Relaxed surfaces of MgCu2SiS4 (I-42m)

Miller indices refer to the conventional cell with roughly a = 5.5 Å, c = 9.9 Å. A slab's termination, or an adsorbate's site, needn't be the most stable one. Unless it was free, the lattice is the bulk crystal's, which may come from another functional.

A (001) slab (6 Cu, 3 Mg, 12 S and 3 Si atoms), relaxed in r2SCAN+rVV10:
24
Lattice="5.3781 0 0 0 5.3781 0 0 0 29.5815" pbc="T T F"
Cu 0 2.689 8.145
S 1.334 1.061 8.361
S 4.044 4.317 8.361
Si 0 0 9.677
Mg 2.689 2.689 9.689
S 4.181 1.216 10.988
S 1.197 4.162 10.988
Cu 2.689 0 12.231
Cu 0 2.689 12.256
S 1.481 1.475 13.506
S 3.897 3.903 13.506
Mg 0 0 14.791
Si 2.689 2.689 14.791
S 3.897 1.475 16.075
S 1.481 3.903 16.075
Cu 0 2.689 17.325
Cu 2.689 0 17.35
S 1.197 1.216 18.593
S 4.181 4.162 18.593
Si 0 0 19.904
Mg 2.689 2.689 19.892
S 4.044 1.061 21.22
S 1.334 4.317 21.22
Cu 0 2.689 21.437

A (101) slab (12 Cu, 6 Mg, 24 S and 6 Si atoms), relaxed in r2SCAN+rVV10:
48
Lattice="5.3781 0 0 0 11.5083 0 0 0 28.5841" pbc="T T F"
S 4.609 3.421 7.696
S 1.325 10.173 7.904
Mg 0.524 1.125 8.285
S 1.19 6.17 8.689
Cu 0.322 8.257 8.729
Cu 2.976 2.601 8.95
S 3.784 0.515 9.296
Si 0.04 4.525 9.343
Si 2.575 10.293 9.587
S 3.775 8.549 9.883
S 1.221 2.87 10.23
Cu 2.491 6.727 10.456
Cu 5.323 1.023 10.955
S 4.115 5.118 10.982
S 1.391 10.804 11.332
Mg 5.273 8.913 11.8
Mg 2.743 3.433 12.119
S 1.423 7.105 12.471
S 4.071 1.487 12.783
Cu 5.266 5.447 12.942
Cu 2.621 11.269 13.189
S 3.845 9.406 13.727
S 1.109 3.746 13.939
Si 2.623 7.7 14.145
Si 5.312 2.022 14.439
S 3.798 5.976 14.645
S 1.156 0.316 14.857
Cu 5.31 9.962 15.395
Cu 2.577 4.276 15.642
S 1.382 8.235 15.801
S 4.112 2.618 16.113
Mg 0.054 6.29 16.465
Mg 2.584 0.81 16.784
S 4.08 10.426 17.252
S 1.426 4.605 17.602
Cu 2.634 8.7 17.629
Cu 5.18 2.995 18.128
S 3.91 6.853 18.355
S 1.086 1.174 18.702
Si 5.264 10.937 18.997
Si 2.729 5.197 19.241
S 1.095 9.207 19.288
Cu 0.287 7.121 19.634
Cu 3.011 1.466 19.855
S 3.879 3.552 19.896
Mg 3.213 8.597 20.299
S 4.014 11.058 20.681
S 1.92 6.302 20.888

A (101) slab (20 Cu, 10 Mg, 40 S and 10 Si atoms), relaxed in r2SCAN+rVV10:
80
Lattice="5.3781 0 0 0 11.5083 0 0 0 38.0935" pbc="T T F"
S 4.628 3.436 7.688
S 1.343 10.145 7.89
Mg 0.554 1.117 8.254
S 1.225 6.169 8.723
Cu 0.337 8.245 8.749
Cu 2.995 2.587 8.92
S 3.8 0.499 9.241
Si 0.057 4.526 9.348
Si 2.594 10.277 9.57
S 3.802 8.547 9.912
S 1.24 2.851 10.199
Cu 2.51 6.733 10.503
Cu 5.343 1.003 10.9
S 4.141 5.117 10.998
S 1.413 10.796 11.311
Mg 5.287 8.922 11.844
Mg 2.773 3.397 12.069
S 1.455 7.134 12.532
S 4.094 1.45 12.726
Cu 5.288 5.477 12.956
Cu 2.648 11.24 13.165
S 3.869 9.416 13.791
S 1.13 3.728 13.858
Si 2.635 7.718 14.227
Si 5.35 1.999 14.362
S 3.867 6.025 14.69
S 1.169 0.289 14.818
Cu 2.653 4.259 15.49
Cu 5.332 9.961 15.464
S 1.44 8.28 15.92
S 4.117 2.575 16.01
Mg 5.318 6.472 16.632
Mg 2.668 0.723 16.699
S 1.438 4.675 17.385
S 4.13 10.386 17.367
Cu 2.633 8.712 17.832
Cu 5.352 2.995 17.886
S 1.161 1.165 18.572
S 3.874 6.931 18.572
Si 5.34 10.961 19.039
Si 2.651 5.243 19.054
S 3.85 3.531 19.521
S 1.184 9.273 19.521
Cu 2.663 1.701 20.208
Cu 5.322 7.492 20.261
S 4.127 0.021 20.709
S 1.441 5.818 20.726
Mg 5.357 3.973 21.394
Mg 2.629 9.732 21.462
S 1.428 2.12 22.083
S 4.129 7.924 22.173
Cu 5.342 0.436 22.604
Cu 2.643 6.243 22.63
S 3.858 4.407 23.276
S 1.178 10.179 23.404
Si 2.661 2.697 23.732
Si 5.324 8.486 23.867
S 3.819 0.968 24.235
S 1.18 6.788 24.303
Cu 5.337 4.964 24.928
Cu 2.599 10.727 25.137
S 1.405 3.246 25.367
S 4.144 9.07 25.562
Mg 0.084 1.299 26.025
Mg 2.598 7.283 26.249
S 4.102 5.408 26.783
S 1.452 11.087 27.096
Cu 2.654 3.693 27.194
Cu 5.199 9.471 27.59
S 3.929 1.845 27.894
S 1.113 7.657 28.181
Si 5.284 5.927 28.524
Si 2.746 0.17 28.746
S 1.111 4.196 28.852
Cu 0.306 2.109 29.173
Cu 3.026 7.959 29.344
S 3.914 10.035 29.37
Mg 3.243 3.579 29.839
S 4.032 6.059 30.204
S 1.939 1.26 30.405

A (102) slab (12 Cu, 6 Mg, 24 S and 6 Si atoms), relaxed in r2SCAN+rVV10:
48
Lattice="5.3781 0 0 0 14.8058 0 0 0 23.7599" pbc="T T F"
S 1.579 1.985 6.858
S 1.136 9.196 6.988
S 1.211 5.683 7.179
S 1.459 12.855 7.305
Mg 0.325 0.195 7.667
Cu 0.475 3.634 7.749
Cu 0.218 11.05 7.8
Si 0.444 7.475 7.9
Cu 2.442 1.799 8.922
Cu 2.321 9.123 8.921
S 4.037 7.463 9.01
S 3.764 11.014 9.026
Mg 2.699 5.33 9.087
Si 2.627 12.854 9.061
S 4.154 3.417 9.226
S 3.8 14.645 9.188
S 1.187 1.722 10.873
Cu 5.307 7.166 10.894
Mg 5.325 10.938 10.942
S 1.437 12.873 10.864
Cu 5.295 14.599 10.93
Si 5.353 3.476 10.986
S 1.405 8.945 11.022
S 1.185 5.256 11.06
S 4.094 3.496 12.738
S 3.874 7.185 12.7
Mg 2.636 1.503 12.818
Si 2.664 8.965 12.774
Cu 2.606 12.648 12.829
Cu 2.618 5.275 12.866
S 3.876 10.719 12.887
S 4.126 14.373 12.896
S 1.465 9.024 14.534
S 1.111 12.602 14.572
S 1.075 1.427 14.733
Mg 0.01 7.111 14.673
Si 5.316 14.393 14.699
Cu 5.01 3.318 14.839
S 1.348 4.978 14.75
Cu 5.131 10.642 14.838
Si 3.133 4.966 15.86
Cu 2.907 1.391 15.96
Cu 3.164 8.807 16.011
Mg 3.014 12.246 16.093
S 4.148 14.391 16.455
S 3.9 6.758 16.581
S 3.825 3.245 16.771
S 4.268 10.456 16.902

A (105) slab (12 Cu, 6 Mg, 24 S and 6 Si atoms), relaxed in r2SCAN+rVV10 with the first 20 atoms held:
48
Lattice="5.3781 0 0 -2.6891 14.3755 0 0 0 26.9871" pbc="T T F"
S 4.167 1.122 11.169
Si 2.689 11.146 11.442
S 1.478 6.794 11.716
Cu 2.689 2.7 11.918
S -1.478 12.733 12.214
Mg 0 8.631 12.394
S 3.9 4.528 12.573
Cu 0 0.185 12.87
S 1.478 10.467 13.072
Si 2.689 6.116 13.345
S 1.478 1.764 13.619
Cu 0 12.046 13.821
S 3.9 7.703 14.118
Mg 0 3.6 14.297
S 1.211 13.874 14.476
Cu 2.689 9.531 14.773
S 1.478 5.437 14.975
Si 2.689 1.085 15.249
S -1.211 11.109 15.522
Cu 0 7.016 15.724
S 4.381 2.581 7.853
Cu 2.732 1.274 8.109
S 1.117 0.071 8.766
S -0.924 6.272 8.903
Mg 3.152 4.339 9.094
Si 0.061 1.776 9.534
S 1.644 11.893 9.714
Cu 0.037 10.531 9.924
S 1.195 3.423 10.336
Cu 3.111 7.174 10.305
Mg 0.028 13.632 10.475
S -1.611 9.429 10.665
Cu -0.182 5.346 10.834
S 3.837 2.743 16.011
Mg 2.713 13.004 16.211
S 1.243 8.845 16.387
Cu 2.422 4.439 16.83
S 1.549 0.408 16.907
Cu 0.282 2.241 17.133
Si 0.037 10.461 17.161
S 4.171 5.965 17.375
S 1.097 12.172 17.914
Mg 2.839 7.954 18.121
Si 0.548 5.556 18.472
S 1.243 3.617 18.581
Cu 2.732 11.004 18.594
S -0.995 9.703 18.889
S 1.303 6.962 19.722

A (112) slab (8 Cu, 4 Mg, 16 S and 4 Si atoms), relaxed in r2SCAN+rVV10 with the first 12 atoms held:
32
Lattice="6.3515 0 0 0 7.6058 0 0 0 26.3673" pbc="T T F"
Mg 1.798 0 12.347
Cu 4.973 1.901 12.347
Si 1.798 3.803 12.347
Cu 4.973 5.704 12.347
S 6.095 3.803 12.95
S 2.826 2.09 13.116
S 2.826 5.516 13.116
S 5.869 0 13.252
Si 5.872 0 15.393
Cu 2.696 1.901 15.393
Mg 5.872 3.803 15.393
Cu 2.696 5.704 15.393
S 4.146 0 7.06
Si 4.057 0 9.023
Mg 4.062 3.803 9.497
Cu 0.831 1.812 9.829
Cu 0.831 5.794 9.829
S 2.036 0 9.902
S 5.011 1.705 10.058
S 5.011 5.901 10.058
S 1.752 3.803 10.183
S 3.812 0 15.957
S 0.561 1.699 16.19
S 0.561 5.906 16.19
S 3.573 3.803 16.317
Cu 0.104 2.417 18.25
Cu 0.104 5.189 18.25
Mg 4.007 0 18.348
Si 3.478 3.803 18.486
S 4.504 2.114 19.336
S 1.509 3.803 19.266
S 4.504 5.492 19.336

A (103) slab (8 Cu, 4 Mg, 16 S and 4 Si atoms), relaxed in r2SCAN+rVV10 with the first 12 atoms held:
32
Lattice="5.3781 0 0 -2.6891 9.5372 0 0 0 25.5174" pbc="T T F"
Mg 2.689 0.439 10.746
S 4.167 2.374 11.044
Cu 2.689 4.07 11.463
S -1.478 5.992 11.74
Si 2.689 7.702 12.18
S -1.478 9.411 12.62
Cu 0 1.796 12.897
S 1.478 3.492 13.317
Mg 0 5.427 13.615
S 1.478 7.362 13.912
Cu 0 9.058 14.332
S 3.9 1.443 14.609
S 4.345 3.127 7.492
S -0.961 6.971 7.792
Cu 2.73 1.833 7.966
Mg 3.114 5.112 8.339
S 1.087 0.863 8.893
Cu 3.062 8.11 9.005
Si 0.025 2.706 9.304
S 1.185 4.455 9.76
Cu -0.217 6.428 9.857
S 1.432 8.006 10.473
Si 2.663 3.133 15.079
S 3.826 4.913 15.459
Cu 2.433 6.748 15.924
S -1.245 8.384 16.152
Mg 0.078 0.941 16.502
Cu 0.269 4.662 16.665
S 1.555 2.831 16.848
Si 0.495 8.196 17.326
S 1.215 6.32 17.789
S 3.933 0.282 18.277

A (323) slab (16 Cu, 8 Mg, 32 S and 8 Si atoms), relaxed in r2SCAN+rVV10 with the first 24 atoms held:
64
Lattice="9.909 0 0 -3.7639 10.8754 0 0 0 24.9018" pbc="T T F"
S -0.002 4.591 10.567
Mg -2.612 7.845 10.573
S 6.353 5.586 10.715
S 3.062 6.849 10.912
Cu 3.802 9.015 10.915
Si 0.307 10.185 11.256
S -0.349 8.158 11.466
Cu 0.576 0.479 11.598
Mg 6.99 1.649 11.939
S 5.836 9.271 11.932
S 2.281 10.266 12.081
S 2.755 0.654 12.277
Cu 3.495 2.819 12.28
Si 0 3.989 12.622
S -0.656 1.962 12.831
Cu 6.414 5.159 12.963
S 5.529 3.076 13.298
Mg 2.919 6.329 13.304
S 1.974 4.071 13.446
S -1.317 5.334 13.642
Cu -0.576 7.499 13.646
Si 5.838 8.669 13.987
S 5.182 6.642 14.196
Cu 2.343 9.839 14.328
S 7.97 4.781 7.044
S 4.299 6.007 7.766
Si -1.198 6.461 7.862
S 0.875 6.718 7.863
Cu 5.309 7.94 8.113
S -2.4 8.227 8.103
Si 8.483 0.917 8.171
Mg 1.934 8.728 8.729
S 4.108 9.701 8.716
Cu -1.689 10.218 8.738
S 0.454 10.69 9.169
S 0.56 0.845 9.289
Cu 7.883 4.52 9.279
Cu 5.143 1.862 9.412
S 7.295 2.239 9.555
Mg 1.498 2.985 9.657
Si 4.406 5.552 9.753
S 3.775 3.48 10.072
Cu 0.886 6.675 10.205
Mg 2.427 0.317 14.729
S 1.463 7.699 14.706
S -2.082 8.808 14.755
Cu 9.105 1.319 15.116
S 4.566 9.925 15.145
S 4.808 0.43 15.353
Si 5.531 2.467 15.385
Cu 1.953 3.503 15.79
Mg 8.168 4.855 16.141
S 7.443 2.51 16.24
S 1.088 1.494 16.252
S 4.065 3.393 16.592
Mg 5.031 7.899 16.606
Cu -1.995 7.794 16.743
Si 1.284 6.968 16.775
S 0.589 4.983 16.913
Cu 0.568 10.02 16.971
Cu 4.483 5.405 17.199
S 6.621 6.217 17.551
S 3.14 7.088 17.835
S -0.078 8.208 17.878
